Relaxed structures from a DFT study of Sb on Ir's site at the 1/2⟨110⟩ 60° dislocation in Ir (Fm-3m)

They can include metastable forms and reference structures, such as a clean host or a free molecule. Learned potentials proposed many of the starting structures, and made any amorphous part.

The defect in the dipole's cell (Ir629Sb), relaxed in PBEsol with the first 420 atoms held:
630
Lattice="41.2196 0 -0.6772 1.2199 26.5685 0.7014 0 0 8.1259" pbc="T T T"
Ir 24.336 1.26 -0.314
Ir 35.643 3.057 -0.193
Ir 30.854 3.17 -0.224
Ir 26.027 3.374 -0.24
Ir 32.51 5.323 -0.163
Ir 27.737 5.492 -0.171
Ir 22.82 5.698 -0.175
Ir 40.429 3.069 -0.131
Ir 37.247 5.254 -0.142
Ir 34.148 7.5 -0.118
Ir 38.822 7.468 -0.115
Ir 29.502 7.641 -0.119
Ir 24.94 7.872 -0.109
Ir 20.484 8.04 -0.073
Ir 26.536 10.019 -0.053
Ir 16.011 7.983 0.024
Ir 21.998 10.23 -0.01
Ir 23.564 12.403 0.025
Ir 17.475 10.246 0.074
Ir 19.005 12.484 0.07
Ir 15.953 14.682 0.139
Ir 20.551 14.695 0.09
Ir 22.118 16.889 0.12
Ir 12.946 10.178 0.213
Ir 14.444 12.432 0.158
Ir 11.351 14.57 0.23
Ir 23.715 19.074 0.159
Ir 11.497 7.925 0.259
Ir 9.859 12.287 0.304
Ir 23.893 25.694 0.313
Ir 8.376 9.992 0.387
Ir 5.27 12.09 0.448
Ir 6.76 14.384 0.36
Ir 2.274 7.549 0.544
Ir 6.922 7.704 0.468
Ir 3.773 9.811 0.503
Ir 2.463 0.949 0.604
Ir 3.997 3.19 0.607
Ir 0.762 5.301 0.563
Ir 5.506 5.436 0.586
Ir 7.292 1.122 0.678
Ir 8.803 3.365 0.669
Ir 10.305 5.602 0.677
Ir 12.145 1.304 0.775
Ir 17.028 1.386 0.948
Ir 13.699 3.519 0.879
Ir 21.9 1.357 1.022
Ir 18.641 3.585 1.041
Ir 26.766 1.15 1.052
Ir 33.252 3.097 1.143
Ir 28.447 3.265 1.122
Ir 23.597 3.489 1.104
Ir 15.245 5.711 1.092
Ir 38.034 3.048 1.187
Ir 34.88 5.274 1.2
Ir 39.614 5.263 1.228
Ir 30.131 5.398 1.186
Ir 25.317 5.599 1.183
Ir 20.22 5.746 1.175
Ir 36.484 7.469 1.239
Ir 41.159 7.496 1.235
Ir 31.819 7.558 1.235
Ir 27.206 7.746 1.238
Ir 18.258 8.008 1.315
Ir 22.705 7.995 1.259
Ir 24.265 10.141 1.319
Ir 19.733 10.259 1.379
Ir 25.842 12.299 1.363
Ir 21.284 12.469 1.398
Ir 22.851 14.649 1.43
Ir 5.482 23.209 1.39
Ir 6.988 25.452 1.382
Ir 13.752 7.978 1.495
Ir 15.216 10.219 1.49
Ir 16.726 12.467 1.462
Ir 13.652 14.636 1.533
Ir 18.251 14.704 1.465
Ir 15.171 16.891 1.512
Ir 19.802 16.921 1.481
Ir 12.038 19.034 1.535
Ir 16.707 19.131 1.51
Ir 21.382 19.122 1.511
Ir 8.789 21.141 1.481
Ir 13.537 21.285 1.504
Ir 18.272 21.353 1.531
Ir 10.291 23.387 1.456
Ir 15.081 23.522 1.514
Ir 11.82 25.629 1.454
Ir 12.154 12.372 1.579
Ir 9.054 14.484 1.645
Ir 10.546 16.768 1.584
Ir 7.398 18.868 1.626
Ir 23.007 21.306 1.554
Ir 24.653 23.467 1.613
Ir 19.867 23.557 1.579
Ir 16.652 25.742 1.564
Ir 21.483 25.749 1.647
Ir 9.222 7.81 1.74
Ir 10.664 10.097 1.656
Ir 7.565 12.187 1.735
Ir 5.95 16.577 1.71
Ir 26.309 25.604 1.682
Ir 6.079 9.893 1.807
Ir 4.466 14.286 1.794
Ir 0.049 0.886 1.904
Ir 1.602 3.119 1.934
Ir 3.131 5.362 1.928
Ir 4.603 7.618 1.871
Ir 1.461 9.747 1.895
Ir 2.972 12.011 1.86
Ir 4.875 1.031 1.997
Ir 6.399 3.274 1.99
Ir 7.892 5.521 1.958
Ir 9.719 1.218 2.072
Ir 11.224 3.461 2.081
Ir 14.583 1.353 2.225
Ir 19.468 1.397 2.347
Ir 16.165 3.555 2.34
Ir 12.782 5.647 2.277
Ir 24.336 1.26 2.395
Ir 21.138 3.581 2.435
Ir 35.643 3.057 2.515
Ir 30.854 3.17 2.485
Ir 26.027 3.374 2.469
Ir 32.51 5.323 2.546
Ir 27.737 5.492 2.538
Ir 17.706 5.741 2.507
Ir 22.82 5.698 2.534
Ir 40.429 3.069 2.577
Ir 37.247 5.254 2.567
Ir 34.148 7.5 2.59
Ir 38.822 7.468 2.594
Ir 29.502 7.641 2.589
Ir 24.94 7.872 2.6
Ir 20.484 8.04 2.636
Ir 16.011 7.983 2.732
Ir 26.536 10.019 2.656
Ir 21.998 10.23 2.698
Ir 23.564 12.403 2.733
Ir 4.559 25.355 2.693
Ir 17.475 10.246 2.783
Ir 19.005 12.484 2.778
Ir 15.953 14.682 2.848
Ir 20.551 14.695 2.799
Ir 17.486 16.921 2.847
Ir 22.118 16.889 2.828
Ir 6.395 21.055 2.807
Ir 11.166 21.22 2.848
Ir 7.888 23.301 2.78
Ir 12.688 23.464 2.837
Ir 9.407 25.544 2.772
Ir 12.946 10.178 2.922
Ir 14.444 12.432 2.867
Ir 11.351 14.57 2.938
Ir 12.857 16.839 2.896
Ir 9.711 18.96 2.923
Ir 14.371 19.093 2.871
Ir 19.045 19.142 2.863
Ir 23.715 19.074 2.867
Ir 15.905 21.333 2.87
Ir 20.639 21.343 2.898
Ir 17.475 23.554 2.904
Ir 14.233 25.7 2.857
Ir 11.497 7.925 2.968
Ir 9.859 12.287 3.013
Ir 8.244 16.68 2.993
Ir 22.258 23.529 2.953
Ir 23.893 25.694 3.022
Ir 19.07 25.762 2.969
Ir 8.376 9.992 3.096
Ir 6.76 14.384 3.069
Ir 5.106 18.754 3.079
Ir 6.922 7.704 3.177
Ir 3.773 9.811 3.212
Ir 5.27 12.09 3.156
Ir 2.463 0.949 3.312
Ir 3.997 3.19 3.316
Ir 0.762 5.301 3.272
Ir 5.506 5.436 3.295
Ir 2.274 7.549 3.253
Ir 7.292 1.122 3.386
Ir 8.803 3.365 3.377
Ir 10.305 5.602 3.386
Ir 12.145 1.304 3.484
Ir 13.699 3.519 3.587
Ir 17.028 1.386 3.657
Ir 21.9 1.357 3.731
Ir 18.641 3.585 3.749
Ir 26.766 1.15 3.761
Ir 28.447 3.265 3.831
Ir 23.597 3.489 3.813
Ir 15.245 5.711 3.801
Ir 38.034 3.048 3.895
Ir 33.252 3.097 3.852
Ir 34.88 5.274 3.908
Ir 39.614 5.263 3.937
Ir 30.131 5.398 3.894
Ir 25.317 5.599 3.892
Ir 20.22 5.746 3.883
Ir 36.484 7.469 3.947
Ir 41.159 7.496 3.944
Ir 31.819 7.558 3.943
Ir 27.206 7.746 3.947
Ir 18.258 8.008 4.023
Ir 22.705 7.995 3.968
Ir 24.265 10.141 4.028
Ir 19.733 10.259 4.088
Ir 25.842 12.299 4.071
Ir 21.284 12.469 4.106
Ir 22.851 14.649 4.139
Ir 5.482 23.209 4.098
Ir 6.988 25.452 4.091
Ir 13.752 7.978 4.203
Ir 15.216 10.219 4.199
Ir 16.726 12.467 4.17
Ir 13.652 14.636 4.241
Ir 18.251 14.704 4.174
Ir 15.171 16.891 4.221
Ir 19.802 16.921 4.19
Ir 12.038 19.034 4.244
Ir 16.707 19.132 4.218
Ir 21.382 19.122 4.219
Ir 8.789 21.141 4.19
Ir 13.537 21.285 4.213
Ir 18.272 21.353 4.239
Ir 10.291 23.387 4.164
Ir 15.081 23.522 4.222
Ir 11.82 25.629 4.163
Ir 12.154 12.372 4.288
Ir 10.546 16.768 4.292
Ir 7.398 18.868 4.335
Ir 23.007 21.306 4.263
Ir 24.653 23.467 4.322
Ir 19.867 23.557 4.287
Ir 16.652 25.742 4.273
Ir 9.222 7.81 4.449
Ir 10.664 10.097 4.365
Ir 7.565 12.187 4.444
Ir 9.054 14.484 4.353
Ir 5.95 16.577 4.419
Ir 26.309 25.604 4.39
Ir 21.483 25.749 4.355
Ir 6.079 9.893 4.516
Ir 4.466 14.286 4.503
Ir 0.049 0.886 4.613
Ir 1.602 3.119 4.642
Ir 3.131 5.362 4.637
Ir 4.603 7.618 4.579
Ir 1.461 9.747 4.604
Ir 2.972 12.011 4.569
Ir 4.875 1.031 4.705
Ir 6.399 3.274 4.699
Ir 7.892 5.521 4.667
Ir 9.719 1.218 4.78
Ir 11.224 3.461 4.79
Ir 14.583 1.353 4.933
Ir 16.165 3.555 5.048
Ir 12.782 5.647 4.985
Ir 24.336 1.26 5.103
Ir 19.468 1.397 5.056
Ir 21.138 3.581 5.144
Ir 35.643 3.057 5.224
Ir 30.854 3.17 5.194
Ir 26.027 3.374 5.178
Ir 27.737 5.492 5.246
Ir 17.706 5.741 5.216
Ir 22.82 5.698 5.243
Ir 40.429 3.069 5.286
Ir 32.51 5.323 5.254
Ir 37.247 5.254 5.275
Ir 34.148 7.5 5.299
Ir 38.822 7.468 5.302
Ir 29.502 7.641 5.298
Ir 24.94 7.872 5.308
Ir 20.484 8.04 5.344
Ir 16.011 7.983 5.441
Ir 26.536 10.019 5.365
Ir 21.998 10.23 5.407
Ir 23.564 12.403 5.442
Ir 4.559 25.355 5.402
Ir 17.475 10.246 5.492
Ir 19.005 12.484 5.487
Ir 20.551 14.695 5.508
Ir 22.118 16.889 5.537
Ir 6.395 21.055 5.516
Ir 7.888 23.301 5.489
Ir 12.688 23.464 5.546
Ir 9.407 25.544 5.481
Ir 12.946 10.178 5.63
Ir 14.444 12.432 5.576
Ir 11.351 14.57 5.647
Ir 15.953 14.682 5.556
Ir 12.857 16.839 5.605
Ir 17.486 16.921 5.556
Ir 9.711 18.96 5.631
Ir 14.371 19.093 5.58
Ir 19.045 19.142 5.572
Ir 23.715 19.074 5.576
Ir 11.166 21.22 5.557
Ir 15.905 21.333 5.579
Ir 20.639 21.343 5.607
Ir 17.475 23.554 5.613
Ir 14.233 25.7 5.565
Ir 11.497 7.925 5.676
Ir 9.859 12.287 5.722
Ir 8.244 16.68 5.702
Ir 22.258 23.529 5.662
Ir 23.893 25.694 5.73
Ir 19.07 25.762 5.678
Ir 8.376 9.992 5.804
Ir 6.76 14.384 5.778
Ir 5.106 18.754 5.788
Ir 6.922 7.704 5.885
Ir 3.773 9.811 5.921
Ir 5.27 12.09 5.865
Ir 2.463 0.949 6.021
Ir 3.997 3.19 6.024
Ir 0.762 5.301 5.981
Ir 5.506 5.436 6.003
Ir 2.274 7.549 5.961
Ir 7.292 1.122 6.095
Ir 8.803 3.365 6.086
Ir 10.305 5.602 6.094
Ir 12.145 1.304 6.192
Ir 13.699 3.519 6.296
Ir 17.028 1.386 6.366
Ir 21.9 1.357 6.439
Ir 26.766 1.15 6.47
Ir 28.447 3.265 6.539
Ir 23.597 3.489 6.521
Ir 18.641 3.585 6.458
Ir 15.245 5.711 6.509
Ir 38.034 3.048 6.604
Ir 33.252 3.097 6.561
Ir 34.88 5.274 6.617
Ir 39.614 5.263 6.645
Ir 30.131 5.398 6.603
Ir 25.317 5.599 6.6
Ir 20.22 5.746 6.592
Ir 36.484 7.469 6.656
Ir 41.159 7.496 6.652
Ir 31.819 7.558 6.652
Ir 27.206 7.746 6.655
Ir 18.258 8.008 6.732
Ir 22.705 7.995 6.677
Ir 24.265 10.141 6.737
Ir 19.733 10.259 6.796
Ir 25.842 12.299 6.78
Ir 21.284 12.469 6.815
Ir 22.851 14.649 6.848
Ir 5.482 23.209 6.807
Ir 6.988 25.452 6.799
Ir 13.752 7.978 6.912
Ir 15.216 10.219 6.908
Ir 16.726 12.467 6.879
Ir 18.251 14.704 6.882
Ir 15.171 16.891 6.929
Ir 19.802 16.921 6.899
Ir 16.707 19.132 6.927
Ir 21.382 19.122 6.928
Ir 8.789 21.141 6.899
Ir 13.537 21.285 6.922
Ir 18.272 21.353 6.948
Ir 10.291 23.387 6.873
Ir 15.081 23.522 6.931
Ir 11.82 25.629 6.871
Ir 12.154 12.372 6.997
Ir 13.652 14.636 6.95
Ir 10.546 16.768 7.001
Ir 7.398 18.868 7.043
Ir 12.038 19.034 6.952
Ir 23.007 21.306 6.971
Ir 24.653 23.467 7.03
Ir 19.867 23.557 6.996
Ir 16.652 25.742 6.982
Ir 10.664 10.097 7.074
Ir 9.054 14.484 7.062
Ir 5.95 16.577 7.128
Ir 26.309 25.604 7.099
Ir 21.483 25.749 7.064
Ir 9.222 7.81 7.158
Ir 6.079 9.893 7.224
Ir 7.565 12.187 7.153
Ir 4.466 14.286 7.211
Ir 0.049 0.886 7.322
Ir 3.131 5.362 7.346
Ir 4.603 7.618 7.288
Ir 1.461 9.747 7.313
Ir 2.972 12.011 7.277
Ir 4.875 1.031 7.414
Ir 1.602 3.119 7.351
Ir 6.399 3.274 7.407
Ir 7.892 5.521 7.376
Ir 9.719 1.218 7.489
Ir 11.224 3.461 7.498
Ir 14.583 1.353 7.642
Ir 12.782 5.647 7.694
Ir 19.468 1.397 7.765
Ir 16.165 3.555 7.757
Ir 21.138 3.581 7.852
Ir 17.706 5.741 7.925
Ir 4.559 25.355 8.11
Ir 6.395 21.055 8.225
Ir 7.888 23.301 8.198
Ir 9.407 25.544 8.19
Ir 12.857 16.839 8.313
Ir 17.486 16.921 8.265
Ir 9.711 18.96 8.34
Ir 14.371 19.093 8.289
Ir 19.045 19.142 8.28
Ir 11.166 21.22 8.266
Ir 15.905 21.333 8.287
Ir 20.639 21.343 8.316
Ir 12.688 23.464 8.254
Ir 17.475 23.554 8.321
Ir 14.233 25.7 8.274
Ir 8.244 16.68 8.411
Ir 22.258 23.529 8.371
Ir 19.07 25.762 8.387
Ir 5.106 18.754 8.497
Ir 34.02 0.876 -0.258
Ir 29.189 1.042 -0.291
Ir 38.853 0.859 -0.189
Ir 35.735 9.691 -0.086
Ir 40.367 9.699 -0.112
Ir 31.112 9.805 -0.073
Ir 37.293 11.894 -0.064
Ir 38.824 14.127 -0.057
Ir 40.339 16.376 -0.077
Ir 41.807 18.625 -0.057
Ir 32.692 11.973 -0.037
Ir 28.117 12.18 -0.007
Ir 34.265 14.147 -0.004
Ir 29.705 14.347 0.033
Ir 35.829 16.318 -0.001
Ir 25.144 14.57 0.063
Ir 31.284 16.5 0.08
Ir 26.725 16.739 0.108
Ir 32.867 18.636 0.12
Ir 37.312 18.571 0.075
Ir 28.334 18.902 0.162
Ir 35.264 20.934 0.188
Ir 30.176 21.047 0.212
Ir 25.382 21.24 0.207
Ir 40.245 20.882 0.273
Ir 31.9 23.164 0.29
Ir 27.055 23.379 0.27
Ir 28.731 25.497 0.34
Ir 3.664 16.477 0.444
Ir 36.867 23.044 0.355
Ir 38.474 25.224 0.432
Ir 33.593 25.29 0.372
Ir 2.172 14.21 0.514
Ir 41.785 23.075 0.47
Ir 0.671 11.95 0.552
Ir 31.608 0.946 1.077
Ir 36.434 0.85 1.123
Ir 33.42 9.734 1.275
Ir 38.052 9.677 1.258
Ir 28.818 9.905 1.289
Ir 34.99 11.921 1.307
Ir 39.592 11.91 1.263
Ir 30.401 12.074 1.333
Ir 36.546 14.112 1.328
Ir 41.104 14.157 1.252
Ir 38.074 16.353 1.333
Ir 3.972 20.985 1.345
Ir 2.135 25.279 1.272
Ir 31.978 14.214 1.371
Ir 27.429 14.465 1.404
Ir 33.547 16.353 1.403
Ir 29.013 16.629 1.449
Ir 39.546 18.621 1.394
Ir 24.426 16.828 1.468
Sb 35.071 18.7 1.501
Ir 30.626 18.783 1.507
Ir 26.034 19 1.514
Ir 32.601 20.941 1.573
Ir 37.78 20.875 1.595
Ir 27.767 21.152 1.567
Ir 29.468 23.274 1.633
Ir 34.345 23.055 1.663
Ir 39.334 23.051 1.747
Ir 31.158 25.389 1.706
Ir 36.032 25.226 1.751
Ir 40.916 25.245 1.849
Ir 1.386 16.408 1.884
Ir 2.838 18.653 1.852
Ir 29.19 1.042 2.417
Ir 1.48 20.937 2.431
Ir 34.02 0.877 2.451
Ir 38.855 0.86 2.521
Ir 35.734 9.691 2.622
Ir 40.367 9.7 2.597
Ir 31.111 9.805 2.635
Ir 37.294 11.891 2.639
Ir 40.339 16.375 2.63
Ir 41.809 18.622 2.644
Ir 32.691 11.972 2.676
Ir 28.117 12.18 2.701
Ir 38.824 14.127 2.651
Ir 34.265 14.151 2.708
Ir 29.706 14.347 2.744
Ir 35.82 16.325 2.732
Ir 3.047 23.116 2.667
Ir 25.144 14.57 2.772
Ir 31.283 16.5 2.787
Ir 26.725 16.739 2.815
Ir 37.32 18.573 2.807
Ir 32.842 18.644 2.883
Ir 28.335 18.901 2.863
Ir 30.176 21.046 2.924
Ir 25.381 21.24 2.916
Ir 40.247 20.884 2.985
Ir 35.276 20.961 3.01
Ir 31.9 23.161 2.995
Ir 27.055 23.379 2.979
Ir 28.732 25.498 3.048
Ir 36.885 23.047 3.059
Ir 38.481 25.229 3.143
Ir 33.594 25.29 3.074
Ir 2.173 14.21 3.223
Ir 3.665 16.476 3.153
Ir 41.786 23.074 3.181
Ir 0.671 11.95 3.26
Ir 31.607 0.947 3.786
Ir 36.435 0.85 3.832
Ir 33.42 9.734 3.983
Ir 38.051 9.68 3.968
Ir 28.817 9.904 3.998
Ir 34.991 11.913 4.014
Ir 39.592 11.908 3.971
Ir 30.399 12.069 4.043
Ir 36.548 14.106 4.038
Ir 41.105 14.157 3.959
Ir 38.084 16.344 4.045
Ir 2.134 25.279 3.982
Ir 31.984 14.233 4.078
Ir 27.429 14.464 4.112
Ir 33.558 16.401 4.115
Ir 39.558 18.612 4.096
Ir 3.972 20.985 4.053
Ir 29.009 16.626 4.158
Ir 24.426 16.828 4.177
Ir 35.077 18.591 4.247
Ir 30.598 18.779 4.219
Ir 26.037 19.001 4.224
Ir 37.779 20.865 4.303
Ir 32.651 20.952 4.282
Ir 27.769 21.151 4.275
Ir 29.47 23.274 4.341
Ir 34.331 23.083 4.38
Ir 31.157 25.39 4.414
Ir 39.324 23.047 4.457
Ir 36.033 25.227 4.459
Ir 1.387 16.408 4.592
Ir 2.838 18.652 4.561
Ir 40.912 25.243 4.558
Ir 29.187 1.043 5.126
Ir 1.485 20.935 5.14
Ir 34.019 0.878 5.159
Ir 38.85 0.857 5.229
Ir 35.735 9.686 5.331
Ir 40.368 9.701 5.305
Ir 31.113 9.806 5.344
Ir 37.29 11.905 5.35
Ir 40.344 16.368 5.338
Ir 32.691 11.978 5.383
Ir 28.117 12.181 5.41
Ir 34.263 14.148 5.415
Ir 38.829 14.124 5.359
Ir 35.828 16.332 5.436
Ir 41.793 18.626 5.363
Ir 3.048 23.116 5.375
Ir 29.708 14.348 5.452
Ir 25.145 14.57 5.48
Ir 31.284 16.506 5.497
Ir 26.724 16.741 5.524
Ir 37.32 18.574 5.503
Ir 32.843 18.656 5.559
Ir 28.347 18.901 5.578
Ir 30.177 21.049 5.63
Ir 25.38 21.241 5.624
Ir 35.189 20.896 5.657
Ir 40.239 20.887 5.692
Ir 31.891 23.164 5.706
Ir 27.055 23.379 5.687
Ir 36.833 23.028 5.767
Ir 33.596 25.287 5.785
Ir 28.731 25.498 5.757
Ir 2.172 14.21 5.932
Ir 3.664 16.476 5.861
Ir 41.787 23.073 5.889
Ir 38.466 25.219 5.851
Ir 0.671 11.951 5.969
Ir 36.434 0.85 6.54
Ir 31.606 0.948 6.494
Ir 33.42 9.733 6.692
Ir 38.051 9.681 6.674
Ir 28.817 9.904 6.706
Ir 34.991 11.914 6.723
Ir 39.592 11.909 6.68
Ir 30.399 12.068 6.749
Ir 36.549 14.101 6.738
Ir 41.105 14.157 6.671
Ir 38.088 16.344 6.744
Ir 2.134 25.279 6.69
Ir 31.983 14.232 6.79
Ir 27.429 14.465 6.821
Ir 33.555 16.396 6.826
Ir 35.09 18.547 6.824
Ir 39.555 18.618 6.81
Ir 3.972 20.985 6.761
Ir 29.008 16.626 6.868
Ir 24.426 16.827 6.885
Ir 30.607 18.782 6.932
Ir 26.035 19 6.93
Ir 32.633 20.947 6.986
Ir 37.774 20.868 7.01
Ir 27.77 21.151 6.983
Ir 29.471 23.274 7.05
Ir 34.325 23.08 7.085
Ir 31.158 25.391 7.122
Ir 39.329 23.046 7.163
Ir 36.03 25.224 7.168
Ir 1.387 16.41 7.301
Ir 2.839 18.652 7.264
Ir 40.913 25.244 7.266
Ir 1.489 20.937 7.85
Ir 3.051 23.116 8.085
